Relaxed point defects in InGa3N4 (Cm)

Each is one defect in a periodic cell, named by the atoms that it adds and removes. Nearby atoms may have rearranged, and its site needn't be the most stable one. Unless it was free, the lattice is the bulk crystal's, which may come from another functional.

Pd in place of one Ga atom (Ga26In9N36Pd, atomic moments summing to 0.8 μB), loosely relaxed in r2SCAN:
72
Lattice="0 -9.7984 0 9.4126 0 5.0259 -8.6812 -4.8992 5.0246" pbc="T T T"
In -0.01 -6.511 0.029
In -0.013 -3.278 0.024
N -1.58 -6.553 1.436
N -1.577 -3.246 1.437
N -1.526 -9.799 1.461
Ga -1.366 -11.43 2.524
Ga 4.688 -9.798 2.533
Ga -1.366 -8.167 2.521
Ga 4.665 -6.523 2.532
Ga -1.436 -4.901 2.453
Ga 4.664 -3.273 2.533
Ga -4.591 -11.43 2.923
Ga 1.431 -9.803 2.901
Ga -4.591 -8.173 2.92
Ga 1.407 -6.544 2.88
Ga -4.621 -4.9 2.925
Ga 1.405 -3.266 2.881
N 0.333 -4.911 3.233
N -5.597 -13.05 3.493
N 0.414 -11.431 3.464
N -5.606 -9.8 3.48
N 6.458 -9.8 3.477
N 0.415 -8.176 3.462
N -5.594 -6.551 3.492
N 6.434 -6.53 3.469
N 6.436 -3.271 3.468
N -2.844 -11.434 3.741
N 3.178 -9.799 3.723
N -2.844 -8.165 3.737
N 3.149 -6.516 3.734
N -2.869 -4.897 3.725
N 3.149 -3.279 3.733
In -8.67 -14.693 5.027
In -2.646 -9.798 5.029
In 3.376 -8.165 5.016
In -2.616 -6.52 5.02
In -2.608 -3.279 5.025
In 3.376 -1.633 5.017
In 3.321 -4.896 5.064
Pd 0.374 -4.9 5.355
Ga -5.83 -13.07 5.483
Ga 0.203 -11.411 5.473
Ga -5.852 -9.801 5.476
Ga 6.208 -9.802 5.479
Ga 0.201 -8.189 5.47
Ga -5.832 -6.533 5.483
Ga 6.169 -6.546 5.459
Ga 6.171 -3.257 5.46
N -0.748 -13.005 6.049
N -6.79 -11.444 6.003
N 5.244 -11.425 6.024
N -0.77 -9.8 6.028
N -6.795 -8.16 6.004
N 5.243 -8.179 6.021
N -0.754 -6.595 6.037
N -6.787 -4.902 6.017
N 5.221 -4.901 6.018
N -4.152 -13.061 6.493
N 1.869 -11.421 6.499
N -4.179 -9.797 6.487
N 1.868 -8.165 6.5
N -4.154 -6.534 6.492
N 1.9 -4.888 6.707
Ga 2.033 -13.005 7.633
Ga 2.036 -9.795 7.566
Ga 2.034 -6.577 7.63
Ga -1.223 -9.8 7.945
Ga -1.208 -13.064 7.959
Ga -1.209 -6.532 7.953
N 0.52 -13.04 8.797
N 0.529 -9.796 8.757
N 0.52 -6.547 8.792

Pd in place of one Ga atom (Ga26In9N36Pd, charge +2, atomic moments summing to 0.8 μB), loosely relaxed in r2SCAN:
72
Lattice="0 -9.7984 0 9.4126 0 5.0259 -8.6812 -4.8992 5.0246" pbc="T T T"
In -0.001 -6.529 0.003
In 0 -3.267 0.004
N 1.873 -6.536 1.011
N 1.876 -3.263 1.012
N -1.503 -9.798 1.465
N -1.525 -6.531 1.471
N -1.524 -3.265 1.472
Ga -1.41 -11.436 2.518
Ga -1.414 -8.158 2.518
Ga 4.693 -6.53 2.543
Ga -1.365 -4.898 2.533
Ga 4.695 -3.272 2.542
Ga -4.614 -11.42 2.926
Pd 1.375 -9.801 2.898
Ga -4.617 -8.181 2.922
Ga 1.449 -6.505 2.915
Ga -4.597 -4.903 2.925
Ga 1.455 -3.297 2.917
N -5.611 -13.067 3.481
N 0.365 -11.469 3.541
N -5.621 -9.802 3.497
N 6.436 -9.801 3.482
N 0.348 -8.117 3.54
N -5.611 -6.537 3.476
N 6.45 -6.537 3.496
N 0.41 -4.898 3.494
N 6.449 -3.265 3.497
N 3.168 -9.802 3.648
N -2.867 -11.423 3.741
N -2.871 -8.174 3.737
N 3.181 -6.543 3.736
N -2.85 -4.899 3.738
N 3.187 -3.257 3.739
In -2.658 -9.796 5.041
In 3.378 -8.152 5.043
In -2.622 -6.536 5.011
In -8.662 -4.897 5.016
In 3.391 -4.902 5.034
In -2.627 -3.263 5.013
In 3.38 -1.65 5.044
Ga -5.801 -13.005 5.464
Ga -5.851 -9.8 5.493
Ga 6.214 -9.802 5.481
Ga -5.797 -6.595 5.459
Ga 6.202 -6.531 5.487
Ga 0.188 -4.899 5.507
Ga 6.205 -3.274 5.487
Ga 0.162 -11.423 5.572
Ga 0.16 -8.167 5.57
N 5.253 -11.423 6.028
N 5.255 -8.182 6.026
N -0.771 -6.522 6.048
N -6.714 -4.903 5.982
N 5.26 -4.901 6.036
N -0.771 -3.272 6.04
N -0.789 -9.797 6.056
N -4.15 -13.051 6.486
N 1.866 -11.423 6.503
N -4.179 -9.801 6.509
N 1.864 -8.173 6.503
N -4.147 -6.553 6.481
N 1.868 -4.898 6.496
Ga -3.951 -4.905 7.478
Ga 2.034 -13.07 7.564
Ga 2.03 -9.798 7.583
Ga 2.032 -6.526 7.562
Ga -1.225 -13.061 7.963
Ga -1.231 -9.799 7.976
Ga -1.223 -6.54 7.964
N 0.535 -13.065 8.764
N 0.527 -9.797 8.766
N 0.536 -6.53 8.766

Fe in place of one Ga atom (FeGa26In9N36, charge -1, atomic moments summing to 3.7 μB), relaxed in r2SCAN:
72
Lattice="0 -9.7984 0 9.4126 0 5.0259 -8.6812 -4.8992 5.0246" pbc="T T T"
In -0.002 -6.526 0.006
In -0.001 -3.27 0.007
N -1.523 -9.796 1.461
N -1.543 -6.541 1.454
N -1.543 -3.253 1.452
Ga -1.354 -11.43 2.53
Ga 4.683 -9.797 2.53
Ga -1.354 -8.163 2.531
Ga 4.676 -6.53 2.531
Ga -1.357 -4.895 2.51
Ga 4.675 -3.266 2.531
Ga -4.601 -11.432 2.92
Ga 1.427 -9.8 2.913
Ga -4.598 -8.167 2.923
Ga 1.413 -6.515 2.907
Ga -4.615 -4.903 2.912
Ga 1.413 -3.285 2.903
N 0.403 -4.898 3.355
N -5.603 -13.058 3.49
N 0.42 -11.43 3.472
N -5.612 -9.801 3.48
N 6.451 -9.802 3.477
N 0.419 -8.169 3.473
N -5.603 -6.545 3.49
N 6.437 -6.529 3.488
N 6.435 -3.279 3.489
N -2.852 -11.427 3.728
N 3.18 -9.797 3.728
N -2.849 -8.16 3.732
N 3.171 -6.527 3.722
N -2.86 -4.896 3.718
N 3.169 -3.269 3.722
In -2.633 -9.796 5.023
In 3.377 -8.157 5.017
In -2.612 -6.516 5.026
In 3.333 -4.898 5.035
In -2.624 -3.27 5.023
In 3.376 -1.638 5.017
Ga -5.844 -13.068 5.482
Ga 0.174 -11.433 5.493
Ga -5.854 -9.801 5.48
Ga 6.209 -9.8 5.476
Ga 0.175 -8.165 5.495
Ga -5.841 -6.534 5.48
Ga 6.194 -6.53 5.479
Fe 0.2 -4.893 5.459
Ga 6.193 -3.272 5.478
N -0.791 -12.994 6.042
N -6.796 -11.441 6.011
N 5.251 -11.429 6.023
N -0.765 -9.8 6.028
N -6.793 -8.159 6.009
N 5.252 -8.171 6.025
N -6.801 -4.902 6.019
N 5.242 -4.902 6.019
N -0.782 -6.602 6.053
N -4.169 -13.064 6.489
N 1.867 -11.431 6.497
N -4.171 -9.798 6.483
N 1.869 -8.17 6.497
N -4.164 -6.53 6.487
N 1.906 -4.905 6.567
Ga 2.029 -13.072 7.568
Ga 2.029 -9.8 7.558
Ga 2.03 -6.532 7.571
Ga -1.221 -13.057 7.925
Ga -1.227 -9.802 7.94
Ga -1.221 -6.549 7.931
N 0.524 -13.055 8.764
N 0.527 -9.798 8.757
N 0.525 -6.542 8.768
In 0.732 -4.9 10.039

Fe in place of one Ga atom (FeGa26In9N36, charge +1, atomic moments summing to 3.8 μB), loosely relaxed in r2SCAN:
72
Lattice="0 -9.7984 0 9.4126 0 5.0259 -8.6812 -4.8992 5.0246" pbc="T T T"
N 1.875 -6.535 1.002
N -1.522 -9.803 1.469
N -1.526 -6.532 1.467
N -1.524 -3.271 1.468
Ga -1.356 -11.441 2.532
Fe 4.68 -9.794 2.518
Ga -1.358 -8.161 2.53
Ga -1.359 -4.902 2.538
Ga 4.682 -3.29 2.541
Ga 4.677 -6.506 2.552
Ga -4.609 -11.432 2.916
Ga 1.383 -9.799 2.872
Ga -4.611 -8.173 2.916
Ga 1.421 -6.529 2.915
Ga -4.608 -4.905 2.919
Ga 1.424 -3.277 2.913
N -5.613 -13.067 3.481
N 0.426 -11.433 3.477
N -5.616 -9.804 3.476
N 6.436 -9.806 3.461
N 0.422 -8.171 3.476
N -5.615 -6.539 3.48
N 6.444 -6.532 3.48
N 0.412 -4.902 3.482
N 6.446 -3.278 3.479
N 3.215 -9.79 3.623
N -2.859 -11.443 3.742
N -2.86 -8.165 3.733
N 3.172 -6.525 3.731
N -2.862 -4.902 3.743
N 3.177 -3.267 3.724
In -2.641 -9.799 5.02
In 3.395 -8.155 5.007
In -2.65 -6.535 5.027
In 9.41 -6.529 5.025
In 3.379 -4.895 5.032
In -2.652 -3.275 5.033
In 3.403 -1.637 4.999
Ga -5.887 -13.069 5.473
Ga 0.177 -11.432 5.477
Ga -5.858 -9.804 5.476
Ga 6.211 -9.801 5.494
Ga 0.177 -8.174 5.477
Ga -5.877 -6.539 5.474
Ga 6.208 -6.533 5.486
Ga 0.173 -4.905 5.484
Ga 6.211 -3.276 5.484
N -0.77 -9.804 6.024
N -6.806 -8.172 6.024
N 5.255 -8.172 6.02
N -0.776 -6.543 6.021
N -6.826 -4.905 6.002
N 5.256 -4.903 6.03
N -0.778 -3.266 6.023
N 5.258 -1.635 6.019
N -4.2 -13.086 6.545
N 1.875 -11.423 6.46
N -4.173 -9.803 6.479
N 1.869 -8.177 6.467
N -4.189 -6.518 6.53
N 1.853 -4.9 6.49
Ga 2.032 -13.063 7.547
Ga 2.03 -6.537 7.548
Ga 2.032 -9.8 7.552
Ga -1.222 -13.053 7.938
Ga -1.217 -9.804 7.941
Ga -1.223 -6.554 7.935
N 0.529 -13.053 8.741
N 0.534 -9.802 8.746
N 0.527 -6.546 8.742
In 0.73 -8.171 10.047
In 0.713 -4.901 10.02

Fe in place of one Ga atom (FeGa26In9N36, charge +3, atomic moments summing to 1.9 μB), loosely relaxed in r2SCAN:
72
Lattice="0 -9.7984 0 9.4126 0 5.0259 -8.6812 -4.8992 5.0246" pbc="T T T"
N 1.846 -0.001 0.986
N -1.544 -9.8 1.464
N -1.516 -6.536 1.468
N -1.517 -3.266 1.469
Ga -1.359 -11.44 2.53
Fe 4.695 -9.796 2.523
Ga -1.361 -8.159 2.531
Ga -1.348 -4.902 2.524
Ga 4.686 -6.495 2.579
Ga 4.689 -3.307 2.585
Ga -4.618 -11.432 2.932
Ga 1.375 -9.802 2.868
Ga -4.619 -8.174 2.932
Ga 1.419 -6.533 2.909
Ga -4.612 -4.904 2.902
Ga 1.419 -3.275 2.91
N 6.306 -9.81 3.394
N -5.618 -13.073 3.482
N 0.435 -11.426 3.476
N -5.617 -9.804 3.479
N 0.437 -8.179 3.476
N -5.617 -6.532 3.485
N 6.444 -6.532 3.478
N 0.42 -4.904 3.472
N 6.446 -3.279 3.479
N 3.319 -9.801 3.604
N -2.864 -11.437 3.745
N -2.866 -8.163 3.746
N 3.173 -6.544 3.721
N -2.865 -4.901 3.725
N 3.174 -3.253 3.721
In -8.677 -11.434 5.024
In -2.632 -9.799 5.027
In -8.678 -8.166 5.024
In 3.394 -8.135 5.037
In -2.627 -6.522 4.997
In 3.38 -4.899 5.024
In -2.628 -3.278 4.996
In 3.394 -1.662 5.037
In 9.377 0 5.006
Ga -5.911 -13.084 5.447
Ga -5.916 -6.516 5.448
Ga 0.181 -11.423 5.475
Ga -5.855 -9.802 5.469
Ga 0.181 -8.185 5.475
Ga 6.215 -6.531 5.493
Ga 0.185 -4.905 5.471
Ga 6.216 -3.278 5.494
Ga 6.166 -9.803 5.554
N -6.781 -11.446 6.025
N -0.766 -9.804 6.028
N -6.781 -8.155 6.025
N 5.25 -8.163 6.031
N -0.775 -6.543 6.007
N 5.256 -4.904 6.017
N -0.776 -3.268 6.008
N 5.251 -1.645 6.029
N 1.865 -11.423 6.473
N -4.173 -9.797 6.486
N 1.864 -8.18 6.474
N 1.857 -4.901 6.481
N -4.166 -13.192 6.573
N -4.162 -6.399 6.586
Ga 2.02 -13.071 7.545
Ga 2.02 -6.531 7.544
Ga 2.032 -9.801 7.563
Ga -1.215 -13.004 7.899
Ga -1.202 -9.806 7.938
Ga -1.212 -6.606 7.898
N 0.504 -13.065 8.738
N 0.505 -6.533 8.74
N 0.538 -9.8 8.76

Fe in place of one Ga atom (FeGa26In9N36, charge -3), loosely relaxed in r2SCAN:
72
Lattice="0 -9.7984 0 9.4126 0 5.0259 -8.6812 -4.8992 5.0246" pbc="T T T"
In 0.007 -9.789 0.005
In 0.001 -6.518 0.012
In 0.002 -3.27 0.015
N -1.56 -6.538 1.445
N -1.562 -3.252 1.443
N -1.535 -9.794 1.466
Ga -1.363 -11.432 2.523
Ga 4.69 -9.797 2.524
Ga -1.36 -8.158 2.525
Ga 4.685 -6.53 2.52
Ga -1.378 -4.895 2.49
Ga 4.683 -3.264 2.522
Ga -4.605 -11.444 2.917
Ga 1.425 -9.8 2.909
Ga -4.602 -8.162 2.914
Ga 1.427 -6.534 2.886
Ga -4.612 -4.905 2.903
Ga 1.429 -3.263 2.889
N 0.406 -4.891 3.287
N -5.617 -13.072 3.468
N 0.414 -11.435 3.458
N -5.608 -9.803 3.472
N 6.448 -9.809 3.486
N 0.415 -8.167 3.466
N -5.614 -6.538 3.467
N 6.448 -6.54 3.465
N 6.44 -3.275 3.473
N -2.854 -11.434 3.731
N 3.18 -9.791 3.718
N -2.853 -8.144 3.733
N 3.177 -6.519 3.715
N -2.866 -4.891 3.714
N 3.177 -3.262 3.717
In 3.368 -11.428 5.018
In -2.636 -9.79 5.018
In 3.374 -8.155 5.015
In -2.58 -6.503 5.036
In 3.299 -4.89 5.048
In -2.582 -3.277 5.033
Fe 0.246 -4.906 5.274
Ga -5.83 -13.075 5.463
Ga 0.176 -11.471 5.485
Ga -5.849 -9.802 5.471
Ga 6.204 -9.804 5.473
Ga 0.178 -8.146 5.491
Ga -5.83 -6.53 5.461
Ga 6.185 -6.538 5.453
Ga 6.18 -3.273 5.458
N -6.781 -11.45 5.999
N -0.763 -9.807 6.02
N -6.778 -8.156 5.999
N 5.251 -8.174 6.02
N -0.725 -6.505 6.045
N -6.788 -4.905 6.019
N 5.227 -4.908 6.003
N -0.72 -3.324 6.036
N 5.247 -1.637 6.022
N -4.157 -13.064 6.477
N 1.859 -11.429 6.499
N -4.173 -9.794 6.48
N 1.863 -8.163 6.498
N -4.159 -6.526 6.475
N 1.806 -4.902 6.543
Ga 2.004 -13.083 7.556
Ga 2.029 -9.798 7.553
Ga 2.003 -6.515 7.561
Ga -1.204 -13.089 7.916
Ga -1.225 -9.802 7.934
Ga -1.203 -6.529 7.924
N 0.522 -13.048 8.778
N 0.526 -9.792 8.752
N 0.523 -6.535 8.785

Fe in place of one Ga atom (FeGa26In9N36, charge -2, atomic moments summing to 1.2 μB), relaxed in r2SCAN:
72
Lattice="0 -9.7984 0 9.4126 0 5.0259 -8.6812 -4.8992 5.0246" pbc="T T T"
In -0.001 -6.524 0.014
In 0.002 -3.273 0.014
N -1.523 -9.8 1.461
N -1.547 -6.54 1.457
N -1.544 -3.262 1.459
Ga -1.352 -11.433 2.528
Ga 4.688 -9.801 2.524
Ga -1.353 -8.167 2.527
Ga 4.674 -6.533 2.533
Ga -1.347 -4.903 2.521
Ga 4.676 -3.271 2.534
Ga -4.602 -11.441 2.92
Ga 1.431 -9.806 2.909
Ga -4.601 -8.171 2.918
Ga 1.407 -6.521 2.912
Ga -4.611 -4.908 2.916
Ga 1.411 -3.293 2.912
N 0.405 -4.906 3.396
N -5.61 -13.068 3.482
N 0.421 -11.435 3.472
N -5.61 -9.807 3.481
N 6.456 -9.808 3.475
N 0.419 -8.18 3.472
N -5.607 -6.548 3.484
N 6.436 -6.533 3.487
N 6.437 -3.286 3.492
N -2.852 -11.429 3.727
N 3.184 -9.799 3.723
N -2.852 -8.162 3.727
N 3.167 -6.528 3.723
N -2.857 -4.899 3.722
N 3.17 -3.27 3.725
In -2.635 -9.795 5.024
In 3.379 -8.16 5.016
In -2.607 -6.524 5.027
In 3.315 -4.901 5.039
In -2.616 -3.271 5.024
In 3.38 -1.637 5.019
Ga -5.842 -13.071 5.477
Ga 0.181 -11.435 5.487
Ga -5.853 -9.807 5.482
Ga 6.212 -9.806 5.475
Ga 0.182 -8.178 5.487
Ga -5.84 -6.541 5.479
Ga 6.189 -6.533 5.478
Fe 0.145 -4.909 5.501
Ga 6.191 -3.282 5.482
N -0.774 -13.003 6.041
N -6.794 -11.446 6.016
N -0.765 -9.807 6.027
N -6.79 -8.167 6.015
N 5.255 -8.177 6.023
N -6.793 -4.908 6.018
N 5.227 -4.908 6.019
N 5.256 -1.638 6.025
N -0.769 -6.612 6.054
N -4.164 -13.065 6.485
N 1.867 -11.428 6.498
N -4.171 -9.8 6.486
N 1.867 -8.174 6.497
N -4.16 -6.536 6.486
N 1.852 -4.905 6.549
Ga 2.017 -13.073 7.562
Ga 2.032 -9.801 7.562
Ga 2.019 -6.533 7.565
Ga -1.217 -13.059 7.929
Ga -1.225 -9.808 7.94
Ga -1.215 -6.556 7.94
N 0.522 -13.052 8.77
N 0.526 -9.797 8.757
N 0.525 -6.543 8.775
In 0.739 -4.897 10.044

Fe in place of one Ga atom (FeGa26In9N36, atomic moments summing to 4.6 μB), loosely relaxed in r2SCAN:
72
Lattice="0 -9.7984 0 9.4126 0 5.0259 -8.6812 -4.8992 5.0246" pbc="T T T"
N -1.521 -9.797 1.462
N -1.525 -6.53 1.456
N -1.525 -3.266 1.457
Ga -1.355 -11.434 2.528
Ga 4.682 -9.797 2.519
Ga -1.356 -8.16 2.527
Ga 4.677 -6.53 2.526
Ga -1.355 -4.898 2.524
Ga 4.677 -3.265 2.526
Ga -4.608 -11.432 2.909
Fe 1.411 -9.8 2.911
Ga -4.608 -8.169 2.91
Ga 1.426 -6.532 2.914
Ga -4.605 -4.901 2.913
Ga 1.426 -3.272 2.914
N -5.615 -13.066 3.471
N -5.618 -9.801 3.474
N 6.445 -9.801 3.478
N 0.404 -8.145 3.485
N -5.615 -6.536 3.47
N 6.446 -6.535 3.475
N 0.413 -4.902 3.476
N 6.446 -3.269 3.475
N 0.405 -1.659 3.486
N -2.857 -11.43 3.723
N 3.163 -9.796 3.707
N -2.857 -8.163 3.723
N 3.179 -6.53 3.725
N -2.853 -4.898 3.723
N 3.179 -3.266 3.725
In -2.649 -9.796 5.015
In 3.379 -8.164 5.014
In -2.645 -6.531 5.015
In -8.672 -4.897 5.022
In 3.384 -4.897 5.018
In -2.645 -3.263 5.015
In 3.378 -1.63 5.012
Ga -5.849 -13.062 5.476
Ga 0.174 -11.436 5.483
Ga -5.854 -9.801 5.478
Ga 6.212 -9.801 5.481
Ga 0.173 -8.164 5.483
Ga -5.849 -6.54 5.476
Ga 6.206 -6.535 5.478
Ga 0.177 -4.901 5.48
Ga 6.206 -3.269 5.477
N -6.804 -11.434 6.021
N -0.776 -9.8 6.022
N -6.804 -8.169 6.021
N 5.255 -8.17 6.018
N -0.776 -6.53 6.028
N -6.79 -4.902 6.016
N 5.258 -4.902 6.021
N -0.776 -3.272 6.028
N 5.254 -1.633 6.017
N -4.169 -13.062 6.484
N 1.858 -11.43 6.485
N -4.173 -9.797 6.485
N 1.857 -8.164 6.485
N -4.17 -6.532 6.483
N 1.859 -4.898 6.484
Ga 2.026 -13.065 7.551
Ga 2.024 -9.797 7.552
Ga 2.026 -6.53 7.551
Ga -1.224 -13.068 7.943
Ga -1.226 -9.801 7.938
Ga -1.224 -6.534 7.943
N 0.526 -9.797 8.749
N 0.53 -13.065 8.752
N 0.529 -6.529 8.752
In 0.734 -11.429 10.042
In 0.733 -8.165 10.043

Fe in place of one Ga atom (FeGa26In9N36, charge +2, atomic moments summing to 2.8 μB), loosely relaxed in r2SCAN:
72
Lattice="0 -9.7984 0 9.4126 0 5.0259 -8.6812 -4.8992 5.0246" pbc="T T T"
N -1.534 -9.799 1.477
N -1.517 -6.536 1.466
N -1.524 -3.268 1.469
Ga -1.358 -11.441 2.533
Fe 4.692 -9.801 2.523
Ga -1.357 -8.158 2.536
Ga -1.351 -4.904 2.529
Ga 4.693 -6.512 2.567
Ga 4.679 -3.291 2.564
Ga -4.613 -11.431 2.925
Ga 1.379 -9.812 2.866
Ga -4.618 -8.171 2.923
Ga 1.424 -6.537 2.911
Ga -4.609 -4.905 2.907
Ga 1.418 -3.279 2.911
N -5.611 -13.072 3.478
N 0.426 -11.435 3.477
N -5.617 -9.803 3.479
N 6.387 -9.774 3.459
N 0.434 -8.179 3.478
N -5.62 -6.535 3.477
N 6.449 -6.527 3.48
N 0.418 -4.908 3.477
N 6.441 -3.266 3.475
N 3.262 -9.817 3.6
N -2.863 -11.438 3.748
N -2.865 -8.157 3.745
N 3.18 -6.548 3.721
N -2.862 -4.901 3.73
N 3.173 -3.265 3.724
In -8.673 -11.429 5.024
In -2.635 -9.795 5.024
In 3.4 -8.163 5.016
In -2.649 -6.521 5.02
In 3.382 -4.909 5.024
In -2.629 -3.276 5.011
In 9.408 -3.264 5.023
In 3.401 -1.657 5.024
Ga -5.899 -13.089 5.456
Ga 0.179 -11.428 5.478
Ga -5.858 -9.805 5.472
Ga 6.197 -9.793 5.518
Ga 0.176 -8.176 5.477
Ga -5.909 -6.533 5.453
Ga 6.214 -6.531 5.489
Ga 0.179 -4.904 5.479
Ga 6.212 -3.272 5.489
N -6.784 -11.447 6.025
N -0.768 -9.802 6.027
N -6.801 -8.172 6.022
N 5.252 -8.164 6.029
N -0.782 -6.538 6.019
N -6.839 -4.907 6.001
N 5.258 -4.902 6.02
N -0.774 -3.266 6.022
N 5.258 -1.633 6.026
N -4.177 -13.162 6.548
N 1.872 -11.421 6.467
N -4.173 -9.801 6.485
N 1.868 -8.179 6.465
N -4.217 -6.443 6.539
N 1.858 -4.901 6.481
Ga 2.03 -13.068 7.546
Ga 2.024 -6.533 7.542
Ga 2.03 -9.798 7.558
Ga -1.213 -13.033 7.931
Ga -1.212 -9.799 7.939
Ga -1.224 -6.558 7.925
N 0.527 -13.052 8.74
N 0.516 -6.535 8.739
N 0.534 -9.797 8.755
In 0.695 -14.693 10.026

V in place of one Ga atom (Ga26In9N36V, charge +2), loosely relaxed in r2SCAN:
72
Lattice="0 -9.7984 0 9.4126 0 5.0259 -8.6812 -4.8992 5.0246" pbc="T T T"
N -1.534 -9.799 1.463
N -1.518 -6.536 1.466
N -1.52 -3.265 1.467
Ga -1.357 -11.436 2.53
V 4.689 -9.8 2.518
Ga -1.357 -8.162 2.53
Ga -1.351 -4.901 2.524
Ga 4.682 -6.502 2.558
Ga 4.683 -3.299 2.56
Ga -4.614 -11.433 2.928
Ga 1.386 -9.803 2.887
Ga -4.616 -8.174 2.927
Ga 1.421 -6.534 2.911
Ga -4.611 -4.903 2.905
Ga 1.421 -3.274 2.911
N 6.334 -9.802 3.43
N -5.618 -13.072 3.479
N 0.429 -11.429 3.477
N -5.618 -9.804 3.479
N 0.431 -8.177 3.479
N -5.617 -6.535 3.48
N 6.442 -6.534 3.477
N 0.418 -4.904 3.475
N 6.442 -3.275 3.478
N 3.275 -9.801 3.64
N -2.86 -11.433 3.738
N -2.862 -8.165 3.735
N 3.176 -6.543 3.719
N -2.863 -4.9 3.722
N 3.176 -3.255 3.72
In -2.635 -9.798 5.022
In 3.389 -8.14 5.038
In -2.628 -6.528 4.994
In 3.379 -4.899 5.018
In -2.626 -3.272 4.995
In 3.39 -1.659 5.039
Ga -5.896 -13.074 5.452
Ga 0.179 -11.427 5.48
Ga -5.857 -9.803 5.472
Ga 6.184 -9.802 5.54
Ga 0.178 -8.18 5.48
Ga -5.899 -6.532 5.451
Ga 6.213 -6.532 5.491
Ga 0.183 -4.904 5.476
Ga 6.213 -3.276 5.491
N -6.79 -11.443 6.024
N -0.77 -9.804 6.028
N -6.791 -8.163 6.023
N 5.252 -8.167 6.03
N -0.777 -6.54 6.015
N -6.817 -4.904 6.019
N 5.255 -4.904 6.019
N -0.776 -3.269 6.017
N 5.254 -1.64 6.03
N -4.171 -13.151 6.541
N 1.863 -11.425 6.478
N -4.173 -9.798 6.483
N 1.862 -8.176 6.479
N -4.171 -6.447 6.544
N 1.858 -4.901 6.482
Ga 2.019 -13.069 7.548
Ga 2.019 -6.531 7.547
Ga 2.029 -9.8 7.561
Ga -1.217 -13.023 7.917
Ga -1.212 -9.804 7.94
Ga -1.216 -6.586 7.915
N 0.51 -13.067 8.744
N 0.51 -6.531 8.744
N 0.532 -9.8 8.756
In 0.735 -11.433 10.047
In 0.733 -8.166 10.047
In 0.715 -4.899 10.037

V in place of one Ga atom (Ga26In9N36V, atomic moments summing to 1.8 μB), loosely relaxed in r2SCAN:
72
Lattice="0 -9.7984 0 9.4126 0 5.0259 -8.6812 -4.8992 5.0246" pbc="T T T"
N -1.507 -9.797 1.465
N -1.527 -6.527 1.454
N -1.528 -3.268 1.454
Ga -1.363 -11.442 2.528
Ga 4.678 -9.797 2.512
Ga -1.365 -8.151 2.527
Ga 4.679 -6.529 2.526
Ga -1.354 -4.898 2.523
Ga 4.679 -3.266 2.526
Ga -4.611 -11.431 2.907
V 1.368 -9.8 2.909
Ga -4.612 -8.171 2.907
Ga 1.43 -6.525 2.916
Ga -4.604 -4.902 2.914
Ga 1.43 -3.278 2.917
N -5.613 -13.066 3.469
N -5.619 -9.802 3.473
N 6.442 -9.801 3.479
N 0.394 -8.132 3.492
N -5.614 -6.538 3.468
N 6.446 -6.534 3.476
N 0.414 -4.902 3.477
N 6.446 -3.27 3.476
N 0.394 -1.671 3.493
N -2.862 -11.43 3.722
N 3.159 -9.794 3.697
N -2.863 -8.164 3.721
N 3.182 -6.527 3.727
N -2.851 -4.898 3.723
N 3.182 -3.268 3.727
In 3.377 -11.421 5.007
In -2.646 -9.796 5.013
In 3.378 -8.169 5.01
In -2.641 -6.532 5.012
In -8.66 -4.897 5.014
In 3.386 -4.897 5.021
In -2.641 -3.263 5.013
Ga -5.842 -13.06 5.472
Ga 0.17 -11.442 5.496
Ga -5.852 -9.801 5.478
Ga 6.218 -9.801 5.482
Ga 0.17 -8.159 5.494
Ga -5.843 -6.542 5.472
Ga 6.205 -6.534 5.475
Ga 0.177 -4.901 5.483
Ga 6.205 -3.27 5.476
N -6.802 -11.433 6.022
N -0.777 -9.8 6.028
N -6.802 -8.17 6.022
N 5.257 -8.172 6.016
N -0.777 -6.528 6.032
N -6.779 -4.902 6.002
N 5.259 -4.902 6.023
N -0.777 -3.275 6.032
N 5.256 -1.632 6.016
N -4.162 -13.057 6.48
N 1.86 -11.431 6.488
N -4.17 -9.797 6.483
N 1.858 -8.165 6.488
N -4.163 -6.537 6.479
N 1.859 -4.898 6.486
Ga 2.028 -13.065 7.552
Ga 2.024 -9.797 7.554
Ga 2.027 -6.531 7.552
Ga -1.227 -13.069 7.946
Ga -1.225 -9.801 7.943
Ga -1.227 -6.533 7.945
N 0.529 -13.063 8.75
N 0.527 -9.797 8.752
N 0.528 -6.531 8.751
In 0.736 -11.431 10.043
In 0.735 -8.163 10.044
